Relaxed structures: Fm-3m PbF2(110) on Fm-3m PbSe(110)

1 cell of PbF2(110) on 1 of PbSe(110), with [1-10] along [1-10]; the film is strained by +4.3% and +4.3% in the plane and −4.4% along its normal. The learned potential PET-MAD placed the film on the substrate, for up to three pairs of terminations. DFT then relaxed up to 6 Å on each side of the interface, with the rest of the substrate held and the rest of the film rigid, and the same atoms of each slab alone.

The strained slab of Fm-3m PbF2(110) alone (18 F and 9 Pb atoms), relaxed in r2SCAN+rVV10:
27
Lattice="4.3452 0 0 0 6.145 0 0 0 28.8" pbc="T T F"
Pb 1.969 2.72 6.547
F 0.054 1.313 6.593
F 0.047 4.111 6.604
F 2.147 1.229 8.346
F 2.141 4.22 8.347
Pb 4.316 5.793 8.312
F 4.332 1.245 10.433
F 4.327 4.194 10.441
Pb 2.184 2.721 10.462
F 2.169 1.142 12.406
F 2.169 4.303 12.409
Pb 4.343 5.794 12.409
F 4.342 1.23 14.4
Pb 2.171 2.721 14.4
F 4.342 4.215 14.398
F 2.169 1.142 16.389
F 2.169 4.303 16.391
Pb 4.343 5.794 16.391
F 4.342 1.238 18.376
Pb 2.171 2.721 18.354
F 4.337 4.195 18.371
F 2.15 1.234 20.467
F 2.151 4.212 20.468
Pb 4.315 5.787 20.514
F 0.059 1.302 22.242
F 0.044 4.104 22.223
Pb 1.961 2.716 22.289
